Relaxed structures from a DFT study of BBB adsorbed on Ru(0001)

They can include metastable forms and reference structures, such as a clean host or a free molecule. Learned potentials proposed many of the starting structures, and made any amorphous part.

A slab (B3Ru64), relaxed in rev-vdW-DF2 with the first 32 atoms held:
67
Lattice="10.8425 0 0 -5.4212 9.3898 0 0 0 20" pbc="T T F"
Ru 0 1.565 6
Ru 2.711 1.565 6
Ru 5.421 1.565 6
Ru 8.132 1.565 6
Ru -1.355 3.912 6
Ru 1.355 3.912 6
Ru 4.066 3.912 6
Ru 6.777 3.912 6
Ru -2.711 6.26 6
Ru 0 6.26 6
Ru 2.711 6.26 6
Ru 5.421 6.26 6
Ru -4.066 8.607 6
Ru -1.355 8.607 6
Ru 1.355 8.607 6
Ru 4.066 8.607 6
Ru 1.355 0.783 8.138
Ru 4.066 0.783 8.138
Ru 6.777 0.783 8.138
Ru 9.487 0.783 8.138
Ru 0 3.13 8.138
Ru 2.711 3.13 8.138
Ru 5.421 3.13 8.138
Ru 8.132 3.13 8.138
Ru -1.355 5.477 8.138
Ru 1.355 5.477 8.138
Ru 4.066 5.477 8.138
Ru 6.777 5.477 8.138
Ru -2.711 7.825 8.138
Ru 0 7.825 8.138
Ru 2.711 7.825 8.138
Ru 5.421 7.825 8.138
Ru 0.007 1.569 10.27
Ru 2.721 1.561 10.271
Ru 5.414 1.571 10.266
Ru 8.147 1.568 10.265
Ru -1.35 3.906 10.261
Ru 1.364 3.913 10.273
Ru 4.069 3.907 10.278
Ru 6.788 3.893 10.27
Ru 2.716 6.244 10.266
Ru -2.707 6.255 10.267
Ru 0.008 6.26 10.268
Ru 5.416 6.264 10.269
Ru -4.066 8.611 10.265
Ru -1.341 8.606 10.271
Ru 1.359 8.601 10.275
Ru 4.083 8.604 10.268
Ru 1.381 0.805 12.33
Ru 4.066 0.773 12.328
Ru 0.029 3.144 12.329
Ru 2.706 3.124 12.33
Ru 5.405 3.145 12.331
Ru -1.359 5.469 12.33
Ru 1.355 5.477 12.328
Ru 4.068 5.45 12.329
Ru 6.764 5.466 12.331
Ru -2.717 7.827 12.327
Ru 6.669 0.731 12.412
Ru 8.134 3.239 12.41
Ru -0.037 7.798 12.352
Ru 2.617 7.754 12.413
Ru 5.513 7.765 12.403
Ru 9.583 0.837 12.45
B 8.034 1.673 13.667
B 4.115 8.468 13.667
B 8.138 0.001 13.837

A slab (B3Ru64), relaxed in rev-vdW-DF2 with the first 32 atoms held:
67
Lattice="10.8425 0 0 -5.4212 9.3898 0 0 0 20" pbc="T T F"
Ru 0 1.565 6
Ru 2.711 1.565 6
Ru 5.421 1.565 6
Ru 8.132 1.565 6
Ru -1.355 3.912 6
Ru 1.355 3.912 6
Ru 4.066 3.912 6
Ru 6.777 3.912 6
Ru -2.711 6.26 6
Ru 0 6.26 6
Ru 2.711 6.26 6
Ru 5.421 6.26 6
Ru -4.066 8.607 6
Ru -1.355 8.607 6
Ru 1.355 8.607 6
Ru 4.066 8.607 6
Ru 1.355 0.783 8.138
Ru 4.066 0.783 8.138
Ru 6.777 0.783 8.138
Ru 9.487 0.783 8.138
Ru 0 3.13 8.138
Ru 2.711 3.13 8.138
Ru 5.421 3.13 8.138
Ru 8.132 3.13 8.138
Ru -1.355 5.477 8.138
Ru 1.355 5.477 8.138
Ru 4.066 5.477 8.138
Ru 6.777 5.477 8.138
Ru -2.711 7.825 8.138
Ru 0 7.825 8.138
Ru 2.711 7.825 8.138
Ru 5.421 7.825 8.138
Ru 2.704 1.569 10.228
Ru 1.362 3.894 10.229
Ru 1.363 8.606 10.242
Ru 0.01 1.563 10.274
Ru 5.429 1.558 10.285
Ru 8.149 1.564 10.255
Ru -1.348 3.912 10.27
Ru 4.066 3.906 10.28
Ru 6.782 3.906 10.267
Ru -2.703 6.258 10.269
Ru 0.013 6.257 10.279
Ru 2.714 6.258 10.283
Ru 5.428 6.258 10.269
Ru -4.057 8.607 10.273
Ru -1.345 8.609 10.28
Ru 4.079 8.614 10.255
Ru 1.364 0.77 12.323
Ru 9.532 0.808 12.326
Ru -0.001 3.143 12.323
Ru 2.722 3.137 12.318
Ru 8.131 3.126 12.328
Ru 5.42 3.155 12.342
Ru -1.377 5.458 12.338
Ru 4.084 5.458 12.341
Ru 6.774 5.471 12.321
Ru -2.732 7.809 12.339
Ru 5.418 7.827 12.326
Ru 4.042 0.79 12.405
Ru 6.838 0.869 12.421
Ru 1.351 5.441 12.407
Ru 2.818 7.837 12.419
Ru -0.136 7.744 12.474
B 5.387 0.14 13.745
B 1.466 6.934 13.74
B 1.367 8.609 13.813
